Relaxed crystal structures

NaBiS2 (Fdd2), relaxed in r2SCAN+rVV10:
{"group": "Fdd2", "cell": {"a": 11.561, "b": 8.049, "c": 8.071}, "sites": [["Bi", "8a", 0, 0, 0.012], ["Na", "8a", 0, 0, 0.497], ["S", "16b", 0.2436, 0.9905, 0.9864]]}

NaBiS2 (C2/c), relaxed in r2SCAN+rVV10:
{"group": "C2/c", "cell": {"a": 8.066, "b": 8.047, "c": 17.789, "beta": 102.73}, "sites": [["Bi", "4e", 0, 0.1363, 0.25], ["Bi", "8f", 0.817, 0.3728, 0.4164], ["Na", "4e", 0, 0.6173, 0.25], ["Na", "8f", 0.3363, 0.3711, 0.4166], ["S", "8f", 0.2408, 0.3587, 0.2454], ["S", "8f", 0.0922, 0.1147, 0.4121], ["S", "8f", 0.0966, 0.6278, 0.4207]]}
